Relaxed structures from a DFT study of a Si vacancy near the interface of SiO2 on Si(001) under 1.5% biaxial tension

They can include metastable forms and reference structures, such as a clean host or a free molecule. Learned potentials proposed many of the starting structures, and made any amorphous part.

A periodic cell (H6O69Si132, charge -4), relaxed in r2SCAN:
207
Lattice="11.0519 0 0 0 11.0519 0 0.5807 0.1501 29.684" pbc="T T T"
O 2.859 8.309 0.146
O 8.465 2.723 0.251
Si 4.465 4.174 0.695
Si 1.704 7.216 0.652
Si 3.981 9.429 0.671
Si 1.335 1.276 0.758
Si 7.374 1.596 0.805
Si 7.601 7.49 0.81
Si 9.295 9.226 0.76
Si 9.572 3.788 0.897
Si 2.87 5.498 1.853
Si 5.671 8.321 1.931
Si 8.466 5.576 1.968
Si 0.093 8.324 1.966
Si 2.877 11.048 1.988
Si 5.78 2.804 2.053
Si 8.431 10.989 2.072
Si 0.056 2.613 2.178
Si 4.31 1.39 3.302
Si 1.525 4.121 3.291
Si 4.295 6.853 3.252
Si 1.48 9.68 3.348
Si 7.097 4.21 3.391
Si 9.879 6.868 3.357
Si 6.958 9.698 3.382
Si 9.779 1.25 3.505
Si 2.921 2.765 4.615
Si 2.905 8.249 4.584
Si 8.417 8.27 4.606
Si 5.629 0.024 4.701
Si 8.425 2.754 4.691
Si 0.182 5.483 4.67
Si 5.636 5.518 4.666
Si 0.151 10.984 4.771
Si 1.555 1.385 5.994
Si 7.038 1.383 6.039
Si 4.281 4.117 6.024
Si 9.84 4.106 6.012
Si 1.554 6.88 5.998
Si 7.039 6.897 5.973
Si 4.255 9.637 5.979
Si 9.782 9.601 6.04
Si 0.175 2.74 7.338
Si 8.416 5.492 7.287
Si 11.189 8.229 7.34
Si 5.658 8.269 7.308
Si 2.902 11.034 7.313
Si 5.663 2.74 7.37
Si 2.912 5.508 7.361
Si 8.423 11.024 7.355
Si 4.295 1.316 8.691
Si 9.847 1.358 8.679
Si 1.528 4.115 8.71
Si 7.073 4.126 8.685
Si 9.778 6.843 8.658
Si 4.294 6.909 8.699
Si 7.032 9.614 8.685
Si 1.513 9.669 8.651
Si 2.939 2.718 10.017
Si 8.482 2.746 10.015
Si 5.692 5.512 10.016
Si 11.129 5.477 10.009
Si 8.412 8.216 10.019
Si 2.894 8.332 10.01
Si 5.653 10.96 10.042
Si 11.203 11.015 10.034
Si 1.428 6.955 11.241
Si 7.093 1.308 11.272
Si 4.331 4.112 11.339
Si 9.794 9.607 11.346
Si 1.575 1.33 11.373
Si 7.057 6.845 11.432
Si 9.806 4.125 11.464
Si 4.278 9.62 11.49
Si 2.832 5.589 12.469
Si 5.828 2.726 12.608
Si 11.288 2.724 12.71
Si 11.143 8.246 12.721
Si 8.394 10.957 12.659
Si 5.622 8.124 12.824
Si 2.943 11.097 12.845
Si 8.354 5.447 12.866
Si 9.865 1.253 13.921
Si 1.677 4.214 13.938
Si 4.417 1.59 14.078
Si 4.182 6.596 14.084
Si 1.52 9.573 14.08
Si 6.989 9.625 14.084
Si 6.919 4.058 14.236
Si 9.757 6.909 14.157
Si 3.989 3.955 14.824
Si 8.573 2.665 15.256
Si 11.282 5.491 15.317
Si 2.918 8.15 15.375
Si 11.217 11.011 15.366
Si 5.686 11.12 15.435
Si 8.371 8.339 15.529
O 1.231 1.084 16.011
Si 10.293 3.735 16.514
Si 4.166 9.708 16.635
Si 7.415 1.205 16.679
Si 1.731 6.622 16.746
Si 9.547 9.972 16.746
Si 6.901 7.184 17.008
Si 0.972 2.247 17.122
Si 3.502 4.109 17.077
H 3.176 10.591 17.328
O 8.475 11.127 17.276
O 2.779 5.544 17.429
O 2.408 2.937 17.531
H 9.806 4.171 17.845
O 6.813 2.13 17.911
O 4.88 4.012 17.963
O 0.943 7.34 17.994
O 10.074 9.187 18.111
Si 5.588 8.676 18.155
O 11.406 1.388 18.387
Si 6.286 3.502 18.594
O 7.479 4.604 18.697
Si 10.651 7.806 18.744
O 9.6 6.566 18.764
Si 7.978 6.191 18.866
O 6.068 10.012 19.063
O 4.909 7.698 19.347
Si 11.091 1.268 19.947
O 5.892 3.119 20.124
O 9.491 1.197 20.296
O 11.109 8.241 20.259
O 7.802 6.394 20.524
Si 5.759 10.553 20.54
O 0.659 10.914 20.513
O 4.756 0.771 20.635
O 0.686 2.58 20.631
O 3.313 2.93 20.822
Si 4.696 7.811 20.932
Si 4.802 2.346 21.006
O 1.715 5.003 21.147
Si 11.047 9.577 21.159
O 7.16 11.069 21.172
O 3.16 7.365 21.26
Si 8.722 0.28 21.399
Si 1.86 3.378 21.384
O 5.051 9.342 21.387
O 9.485 9.905 21.477
O 5.624 6.821 21.824
Si 2.422 6.158 22.042
Si 7.114 6.205 21.96
O 7.058 4.642 22.448
O 5.309 2.573 22.537
O 0.763 9.287 22.558
O 8.862 1.034 22.822
O 1.643 2.963 22.93
O 3.549 5.34 22.876
O 1.378 6.786 23.106
O 7.864 7.032 23.155
Si 6.289 3.551 23.374
H 2.099 3.442 23.63
Si 0.692 8.132 23.682
O 10.216 7.793 24.021
O 7.293 2.597 24.224
Si 8.217 1.259 24.274
O 5.39 4.389 24.433
Si 4.006 5.21 24.407
Si 8.754 7.318 24.473
O 7.357 10.974 24.688
O 4.188 6.678 25.045
O 1.424 8.634 25.023
O 2.795 4.354 25.082
O 9.468 1.527 25.269
O 8.893 5.927 25.31
O 8.142 8.524 25.395
O 5.618 8.919 25.472
H 2.901 10.633 25.482
Si 7.045 9.7 25.671
O 0.815 2.757 25.899
Si 2.23 9.501 26.134
Si 4.697 7.75 26.154
Si 10.37 2.283 26.382
Si 2.094 3.642 26.364
O 9.574 3.67 26.723
O 3.381 8.501 26.746
Si 9.155 5.248 26.766
O 3.229 2.699 27.018
O 5.448 4.175 27.14
O 5.548 6.871 27.232
O 1.192 10.092 27.229
O 7.032 10.352 27.155
O 1.66 4.832 27.346
O 10.606 1.169 27.541
O 5.441 1.454 27.476
O 10.374 6.082 27.459
O 7.755 5.381 27.558
Si 4.676 2.861 27.737
Si 6.166 5.477 27.83
Si 6.246 0.241 28.235
Si 0.615 5.584 28.332
Si 11.274 10.904 28.267
O 10.163 9.881 28.854
O 1.441 6.791 29.008
O 5.202 10.337 29.016
H 7.876 7.382 29.061
O 7.33 0.967 29.171
O 4.489 3.188 29.301
O 11.104 4.483 29.349
H 2.464 2.355 29.448
O 5.89 5.398 29.419
O 1.062 0.331 29.543

A periodic cell (H6O69Si132, charge -3, net moment 1 μB), relaxed in r2SCAN:
207
Lattice="11.0519 0 0 0 11.0519 0 0.5807 0.1501 29.684" pbc="T T T"
O 2.865 8.316 0.145
O 8.468 2.734 0.243
Si 1.709 7.22 0.63
Si 1.338 1.276 0.733
Si 4.469 4.178 0.674
Si 9.306 9.236 0.742
Si 3.988 9.441 0.652
Si 7.377 1.602 0.782
Si 7.605 7.499 0.783
Si 9.58 3.802 0.87
Si 2.879 5.506 1.844
Si 5.681 8.331 1.916
Si 2.885 0.01 1.976
Si 5.785 2.813 2.042
Si 8.471 5.59 1.952
Si 0.105 8.332 1.956
Si 8.44 11.004 2.061
Si 0.067 2.629 2.157
Si 4.309 6.868 3.237
Si 4.318 1.398 3.292
Si 1.53 4.134 3.28
Si 9.885 6.879 3.343
Si 1.49 9.695 3.336
Si 7.107 4.222 3.374
Si 6.968 9.708 3.367
Si 9.793 1.268 3.487
Si 2.928 2.777 4.613
Si 2.918 8.266 4.584
Si 8.427 8.283 4.608
Si 5.641 0.034 4.698
Si 8.44 2.77 4.691
Si 0.19 5.499 4.669
Si 5.656 5.539 4.659
Si 0.164 11.003 4.765
Si 1.563 1.399 5.997
Si 7.047 1.401 6.031
Si 4.293 4.14 6.003
Si 9.85 4.126 6.016
Si 1.565 6.897 5.992
Si 7.054 6.915 5.981
Si 9.796 9.621 6.031
Si 4.268 9.654 5.984
Si 8.436 5.516 7.308
Si 0.151 8.252 7.337
Si 5.673 8.287 7.323
Si 2.914 11.053 7.325
Si 0.185 2.757 7.351
Si 5.67 2.769 7.357
Si 2.928 5.523 7.354
Si 8.435 11.045 7.352
Si 4.305 1.36 8.684
Si 9.85 1.373 8.686
Si 1.55 4.136 8.71
Si 7.072 4.147 8.684
Si 4.307 6.913 8.701
Si 9.812 6.872 8.671
Si 1.525 9.677 8.658
Si 7.048 9.651 8.688
Si 2.95 2.746 10.036
Si 8.474 2.765 10.015
Si 5.697 5.521 10.037
Si 11.188 5.516 10.023
Si 2.91 8.332 10.012
Si 8.433 8.251 10.018
Si 5.672 11.026 10.03
Si 11.211 11.027 10.039
Si 7.095 1.353 11.316
Si 1.498 6.955 11.311
Si 1.576 1.344 11.373
Si 4.331 4.131 11.386
Si 9.824 4.151 11.409
Si 7.066 6.892 11.414
Si 9.811 9.627 11.364
Si 4.297 9.666 11.424
Si 2.917 5.604 12.603
Si 5.766 2.734 12.688
Si 11.248 2.734 12.675
Si 11.166 8.259 12.736
Si 8.405 10.985 12.675
Si 8.416 5.506 12.804
Si 5.639 8.225 12.766
Si 2.933 11.053 12.808
Si 9.855 1.292 13.938
Si 1.591 4.2 13.915
Si 4.387 1.439 14.089
Si 7.038 4.106 14.136
Si 4.339 6.746 14.101
Si 1.529 9.584 14.099
Si 7.015 9.639 14.085
Si 9.777 6.926 14.163
Si 3.646 3.543 14.849
Si 8.561 2.698 15.308
Si 11.261 5.484 15.336
Si 2.954 8.174 15.397
Si 11.222 11.04 15.38
Si 8.373 8.335 15.525
Si 5.698 11.069 15.467
O 1.222 1.104 16.056
Si 10.28 3.75 16.566
Si 7.402 1.197 16.699
Si 1.748 6.605 16.725
Si 4.168 9.713 16.697
Si 9.556 9.967 16.735
Si 6.9 7.187 17.006
Si 3.425 3.999 17.097
Si 0.92 2.232 17.196
O 2.795 5.494 17.35
O 8.482 11.123 17.258
H 3.207 10.639 17.373
O 2.321 2.917 17.72
O 6.816 2.108 17.944
O 4.871 3.947 17.862
H 9.786 4.194 17.889
O 0.956 7.299 17.984
O 10.101 9.167 18.078
Si 5.61 8.671 18.186
O 11.3 1.345 18.401
Si 6.258 3.494 18.581
O 7.439 4.608 18.677
O 9.595 6.555 18.748
Si 10.661 7.784 18.729
Si 7.968 6.19 18.863
O 6.104 9.995 19.101
O 4.928 7.68 19.358
Si 11.035 1.247 19.973
O 5.815 3.153 20.104
O 11.113 8.226 20.241
O 9.439 1.169 20.326
O 7.799 6.379 20.519
O 0.626 10.903 20.532
O 4.755 0.766 20.618
O 0.638 2.57 20.624
Si 5.749 10.541 20.568
O 3.266 2.886 20.854
Si 4.687 7.796 20.942
Si 4.77 2.337 21.005
O 1.696 4.987 21.137
O 3.152 7.338 21.248
Si 11.029 9.55 21.158
O 7.13 11.047 21.248
Si 8.701 0.236 21.436
Si 1.813 3.361 21.387
O 5.014 9.333 21.395
O 9.46 9.856 21.471
O 5.623 6.814 21.834
Si 2.413 6.135 22.033
Si 7.112 6.193 21.957
O 7.057 4.628 22.437
O 5.309 2.559 22.525
O 0.75 9.259 22.552
O 8.894 0.978 22.857
O 1.567 2.97 22.936
O 3.546 5.315 22.859
O 1.382 6.764 23.11
O 7.864 7.019 23.149
Si 6.29 3.535 23.361
H 2.046 3.437 23.629
Si 0.69 8.11 23.68
O 10.217 7.768 24.027
O 7.3 2.582 24.205
Si 8.218 1.243 24.286
O 5.391 4.372 24.424
Si 4.007 5.193 24.388
Si 8.751 7.305 24.467
O 7.343 10.97 24.702
O 4.188 6.661 25.032
O 1.42 8.623 25.019
O 2.796 4.34 25.069
O 9.455 1.521 25.297
O 8.88 5.913 25.308
O 8.14 8.512 25.39
O 5.613 8.91 25.461
H 2.905 10.622 25.469
Si 7.041 9.685 25.665
O 0.814 2.755 25.902
Si 4.694 7.738 26.136
Si 2.233 9.491 26.12
Si 10.371 2.284 26.388
Si 2.098 3.639 26.352
O 9.58 3.671 26.74
O 3.38 8.487 26.738
Si 9.155 5.247 26.762
O 3.231 2.7 27.017
O 5.456 4.173 27.134
O 5.55 6.869 27.221
O 1.203 10.089 27.224
O 7.032 10.33 27.158
O 1.672 4.839 27.331
O 5.452 1.457 27.462
O 10.375 6.089 27.45
O 10.62 1.175 27.555
O 7.763 5.383 27.57
Si 4.681 2.86 27.723
Si 6.17 5.479 27.816
Si 6.251 0.241 28.215
Si 0.623 5.591 28.307
Si 11.285 10.901 28.255
O 10.168 9.879 28.841
O 1.444 6.799 28.995
H 7.889 7.401 29.033
O 5.198 10.352 29.006
O 7.337 0.964 29.158
O 4.497 3.182 29.294
O 11.119 4.491 29.333
H 2.459 2.344 29.409
O 5.889 5.407 29.409
O 1.063 0.311 29.551

A periodic cell (H6O69Si132, charge -1, net moment 1 μB), relaxed in r2SCAN:
207
Lattice="11.0519 0 0 0 11.0519 0 0.5807 0.1501 29.684" pbc="T T T"
O 2.852 8.291 0.159
O 8.449 2.71 0.263
Si 4.444 4.167 0.644
Si 1.694 7.191 0.619
Si 3.976 9.426 0.625
Si 1.299 1.263 0.716
Si 9.287 9.22 0.702
Si 7.347 1.579 0.77
Si 7.577 7.471 0.751
Si 9.564 3.786 0.859
Si 2.859 5.478 1.854
Si 8.431 5.566 1.95
Si 0.08 8.299 1.947
Si 5.66 8.297 1.913
Si 5.74 2.785 2.033
Si 2.847 11.035 1.965
Si 8.411 10.975 2.055
Si 0.043 2.613 2.169
Si 4.287 6.833 3.246
Si 4.28 1.362 3.294
Si 1.505 4.108 3.298
Si 9.85 6.85 3.341
Si 1.459 9.661 3.331
Si 7.067 4.183 3.371
Si 6.944 9.67 3.368
Si 9.767 1.234 3.483
Si 2.879 8.227 4.605
Si 8.391 8.24 4.647
Si 2.888 2.729 4.65
Si 8.402 2.723 4.711
Si 0.148 5.467 4.693
Si 5.622 5.493 4.689
Si 5.606 11.042 4.713
Si 0.123 10.957 4.782
Si 1.512 1.342 6.031
Si 4.254 4.092 6.037
Si 9.81 4.08 6.036
Si 1.522 6.859 6.018
Si 7.019 6.862 6.016
Si 4.229 9.61 6.004
Si 7.007 1.353 6.056
Si 9.76 9.579 6.065
Si 5.631 2.714 7.399
Si 11.176 2.696 7.389
Si 2.872 5.471 7.387
Si 8.398 5.457 7.351
Si 5.623 8.231 7.354
Si 11.16 8.202 7.383
Si 2.865 10.991 7.364
Si 8.386 10.991 7.394
Si 4.253 1.302 8.714
Si 9.786 1.316 8.741
Si 1.49 4.077 8.739
Si 7.034 4.088 8.732
Si 9.772 6.811 8.715
Si 4.259 6.851 8.732
Si 1.481 9.613 8.714
Si 6.994 9.588 8.721
Si 2.898 2.694 10.061
Si 8.4 2.696 10.093
Si 11.121 5.427 10.075
Si 5.655 5.469 10.073
Si 2.86 8.239 10.066
Si 8.377 8.182 10.051
Si 5.601 10.95 10.059
Si 11.161 10.973 10.082
Si 1.528 1.31 11.4
Si 6.989 1.269 11.371
Si 4.303 4.063 11.409
Si 1.458 6.832 11.363
Si 9.753 9.554 11.381
Si 9.755 4.077 11.492
Si 7.01 6.828 11.465
Si 4.232 9.596 11.462
Si 11.224 2.685 12.744
Si 2.889 5.489 12.666
Si 11.089 8.141 12.729
Si 8.338 10.906 12.695
Si 5.649 2.623 12.755
Si 5.629 8.213 12.81
Si 2.859 10.993 12.813
Si 8.328 5.436 12.882
Si 9.792 1.211 13.917
Si 1.593 4.116 14.044
Si 1.395 9.548 14.016
Si 4.132 6.902 14.109
Si 4.258 1.322 14.191
Si 7.017 3.912 14.209
Si 9.726 6.844 14.201
Si 6.999 9.597 14.169
Si 8.593 2.579 15.35
O 4.82 5.987 15.294
Si 11.091 10.91 15.317
Si 3.259 3.093 15.441
Si 11.238 5.452 15.398
Si 2.798 8.308 15.397
Si 5.683 11.038 15.548
Si 8.38 8.271 15.57
Si 5.245 4.466 15.714
O 1.152 0.921 15.922
Si 10.324 3.653 16.583
Si 1.702 6.69 16.692
Si 4.154 9.669 16.743
Si 7.445 1.135 16.796
Si 9.551 9.876 16.769
O 2.529 2.771 16.926
Si 1.018 2.117 17.011
Si 7.077 7.152 17.156
O 5.66 4.226 17.275
O 8.497 11.033 17.31
H 3.265 10.589 17.516
H 9.873 4.021 17.942
O 1.072 7.356 18.048
O 7.034 2.094 18.07
O 10.168 9.143 18.104
Si 5.658 8.616 18.178
O 0.59 1.374 18.396
Si 6.556 3.602 18.478
Si 10.792 7.827 18.828
O 7.786 4.592 18.868
O 9.793 6.551 18.902
Si 8.175 6.212 19
O 6.112 10.025 18.968
O 4.999 7.686 19.392
O 5.601 3.432 19.769
Si 11.172 1.334 19.939
O 9.557 1.222 20.195
O 11.281 8.338 20.292
O 4.862 0.922 20.372
Si 5.802 10.656 20.416
O 0.641 2.724 20.564
O 7.878 6.519 20.597
O 0.744 11.022 20.594
Si 4.785 2.486 20.787
O 3.244 2.937 20.794
Si 4.746 7.92 20.965
O 7.211 11.137 21.047
O 1.759 5.116 21.078
Si 11.125 9.667 21.198
Si 8.772 0.316 21.305
Si 1.827 3.49 21.341
O 3.212 7.471 21.276
O 5.054 9.493 21.298
O 9.533 9.939 21.387
O 5.687 6.986 21.9
Si 2.46 6.245 22.014
Si 7.159 6.325 22.018
O 5.437 2.675 22.263
O 7.091 4.753 22.454
O 0.757 9.373 22.632
O 8.901 1.04 22.746
O 3.573 5.392 22.834
O 1.551 3.106 22.883
O 1.416 6.853 23.086
O 7.92 7.126 23.209
Si 6.315 3.582 23.266
H 2.024 3.556 23.59
Si 0.736 8.176 23.713
O 7.288 2.588 24.108
O 10.286 7.796 24.113
Si 8.229 1.264 24.186
O 5.354 4.307 24.359
Si 4.019 5.204 24.36
Si 8.809 7.358 24.529
O 7.382 10.977 24.635
O 2.784 4.38 25.039
O 4.246 6.647 25.044
O 1.504 8.658 25.041
O 9.459 1.548 25.21
O 8.884 5.941 25.339
O 5.666 8.905 25.423
O 8.208 8.564 25.455
Si 7.075 9.717 25.63
H 2.961 10.675 25.55
O 0.814 2.752 25.849
Si 4.75 7.746 26.123
Si 2.3 9.513 26.155
Si 10.371 2.275 26.322
Si 2.087 3.645 26.302
O 9.592 3.658 26.724
Si 9.153 5.229 26.766
O 3.453 8.503 26.754
O 3.217 2.705 26.975
O 5.436 4.188 27.118
O 7.02 10.376 27.118
O 5.603 6.887 27.225
O 1.652 4.814 27.317
O 1.248 10.069 27.273
O 10.612 1.143 27.481
O 5.426 1.467 27.462
O 10.355 6.072 27.488
O 7.767 5.333 27.594
Si 4.656 2.873 27.689
Si 6.175 5.476 27.806
Si 6.23 0.246 28.186
Si 11.269 10.892 28.223
Si 0.616 5.561 28.299
O 10.147 9.863 28.813
O 1.441 6.766 28.995
H 7.864 7.379 29.002
O 5.194 10.339 28.994
O 7.314 0.95 29.154
O 4.457 3.188 29.268
O 11.128 4.465 29.35
H 2.441 2.323 29.397
O 5.872 5.4 29.405
O 0.977 0.328 29.561

A periodic cell (H6O69Si132, charge -1, net moment 1 μB), relaxed in r2SCAN:
207
Lattice="11.0519 0 0 0 11.0519 0 0.5807 0.1501 29.684" pbc="T T T"
O 2.867 8.288 0.164
O 8.465 2.71 0.268
Si 1.706 7.191 0.627
Si 3.989 9.423 0.638
Si 1.321 1.262 0.724
Si 4.462 4.17 0.663
Si 9.305 9.224 0.721
Si 7.363 1.58 0.78
Si 7.599 7.473 0.765
Si 9.581 3.787 0.857
Si 2.878 5.482 1.869
Si 5.681 8.299 1.923
Si 5.765 2.791 2.048
Si 8.46 5.568 1.959
Si 0.102 8.303 1.96
Si 2.868 11.036 1.977
Si 8.431 10.98 2.07
Si 0.066 2.618 2.17
Si 4.305 1.362 3.305
Si 1.528 4.106 3.309
Si 4.314 6.835 3.26
Si 1.485 9.663 3.345
Si 7.1 4.187 3.384
Si 9.878 6.85 3.354
Si 6.968 9.671 3.381
Si 9.794 1.24 3.492
Si 2.911 8.233 4.619
Si 2.917 2.73 4.662
Si 8.435 2.728 4.724
Si 0.18 5.47 4.707
Si 5.66 5.497 4.703
Si 8.419 8.242 4.659
Si 5.634 11.046 4.727
Si 0.153 10.964 4.792
Si 1.546 1.343 6.048
Si 4.295 4.09 6.042
Si 1.562 6.86 6.029
Si 7.054 6.868 6.039
Si 4.262 9.614 6.023
Si 7.041 1.355 6.066
Si 9.845 4.083 6.054
Si 9.793 9.582 6.073
Si 0.164 2.703 7.406
Si 5.666 2.711 7.412
Si 2.928 5.477 7.391
Si 8.439 5.461 7.374
Si 0.145 8.204 7.388
Si 5.659 8.244 7.378
Si 2.901 10.993 7.388
Si 8.422 10.995 7.401
Si 4.294 1.3 8.743
Si 9.819 1.319 8.75
Si 1.556 4.084 8.735
Si 7.063 4.09 8.743
Si 9.826 6.817 8.734
Si 1.517 9.604 8.729
Si 7.033 9.606 8.742
Si 4.305 6.855 8.758
Si 2.954 2.715 10.079
Si 8.43 2.697 10.096
Si 11.211 5.434 10.074
Si 5.705 5.475 10.102
Si 2.893 8.232 10.094
Si 8.413 8.188 10.057
Si 5.645 10.959 10.105
Si 11.2 10.972 10.087
Si 1.581 1.308 11.387
Si 7.002 1.319 11.421
Si 9.827 4.086 11.435
Si 1.531 6.812 11.426
Si 9.788 9.555 11.386
Si 4.352 4.079 11.453
Si 7.098 6.812 11.49
Si 4.279 9.564 11.492
Si 11.236 2.669 12.691
Si 11.123 8.141 12.74
Si 8.359 10.916 12.682
Si 5.758 2.766 12.848
Si 2.966 5.471 12.774
Si 5.652 8.13 12.845
Si 2.924 11.022 12.807
Si 8.439 5.391 12.863
Si 9.774 1.268 13.895
Si 1.557 4.081 14.029
Si 1.436 9.575 13.974
Si 6.986 9.591 14.12
Si 4.33 1.392 14.175
Si 9.805 6.808 14.235
Si 6.981 4.218 14.309
Si 4.291 6.769 14.296
Si 11.028 10.881 15.23
Si 8.552 2.699 15.266
Si 2.844 8.343 15.347
Si 3.117 3.012 15.437
Si 0.307 5.441 15.479
Si 8.282 8.192 15.523
Si 5.708 11.06 15.503
O 1.042 0.815 16.008
Si 4.934 5.782 16.49
Si 10.298 3.652 16.575
Si 7.439 1.199 16.689
Si 1.944 6.704 16.737
Si 4.088 9.802 16.7
Si 9.47 9.851 16.702
O 2.442 2.682 16.933
Si 0.915 2.065 17.031
O 5.418 4.37 17.24
O 3.383 5.973 17.167
Si 6.832 7.224 17.162
O 8.473 11.067 17.25
H 3.189 10.764 17.401
O 6.868 2.172 17.9
H 9.85 4.004 17.943
O 10.208 9.123 17.986
O 1.104 7.231 18.053
Si 5.486 8.769 18.227
Si 6.38 3.659 18.348
O 0.5 1.373 18.44
O 7.661 4.615 18.711
O 9.66 6.605 18.721
Si 10.787 7.789 18.718
Si 8.073 6.196 18.923
O 6.121 10.057 19.045
O 4.862 7.78 19.402
O 5.528 3.444 19.708
Si 11.102 1.315 19.977
O 9.487 1.207 20.237
O 11.201 8.291 20.211
O 4.822 0.94 20.384
O 7.838 6.501 20.524
Si 5.762 10.686 20.49
O 0.582 2.689 20.631
O 0.667 10.978 20.587
Si 4.737 2.515 20.758
O 3.19 2.938 20.774
Si 4.679 7.949 20.997
O 1.708 5.096 21.13
Si 11.05 9.603 21.146
O 7.154 0.106 21.154
Si 8.736 0.279 21.348
O 3.165 7.466 21.335
O 4.99 9.519 21.347
O 9.456 9.877 21.342
Si 1.784 3.465 21.372
O 5.681 7.008 21.858
Si 7.148 6.332 21.974
Si 2.429 6.218 22.059
O 5.401 2.722 22.225
O 7.079 4.763 22.407
O 0.7 9.295 22.566
O 8.951 0.952 22.8
O 3.573 5.375 22.844
O 1.564 3.065 22.918
O 1.396 6.815 23.146
Si 6.313 3.59 23.23
O 7.941 7.12 23.154
H 2.053 3.514 23.615
Si 0.712 8.165 23.713
O 7.297 2.577 24.032
O 10.27 7.799 24.148
Si 8.225 1.252 24.201
O 5.381 4.312 24.35
Si 4.03 5.189 24.371
Si 8.783 7.352 24.512
O 7.345 10.99 24.654
O 2.808 4.348 25.049
O 4.246 6.636 25.047
O 1.499 8.723 24.998
O 9.43 1.561 25.243
O 8.852 5.939 25.328
O 8.158 8.555 25.422
O 5.627 8.917 25.441
Si 7.043 9.719 25.639
H 2.985 10.688 25.585
O 0.809 2.753 25.868
Si 4.725 7.742 26.134
Si 2.289 9.528 26.153
Si 10.362 2.285 26.343
Si 2.088 3.642 26.319
O 9.587 3.674 26.729
O 3.411 8.482 26.748
Si 9.144 5.244 26.765
O 3.211 2.706 27.009
O 5.429 4.194 27.125
O 7.018 10.368 27.13
O 5.584 6.891 27.236
O 1.652 4.837 27.302
O 1.228 10.077 27.261
O 10.604 1.155 27.501
O 5.434 1.471 27.471
O 10.355 6.087 27.474
O 7.76 5.35 27.593
Si 4.66 2.874 27.709
Si 6.168 5.483 27.815
Si 6.236 0.248 28.2
Si 11.27 10.901 28.234
Si 0.615 5.573 28.294
O 10.154 9.87 28.829
O 1.442 6.768 29.004
H 7.889 7.381 29.015
O 5.197 10.341 29.002
O 7.323 0.949 29.164
O 4.479 3.187 29.288
O 11.126 4.465 29.329
H 2.466 2.321 29.407
O 5.879 5.405 29.413
O 1.001 0.33 29.559
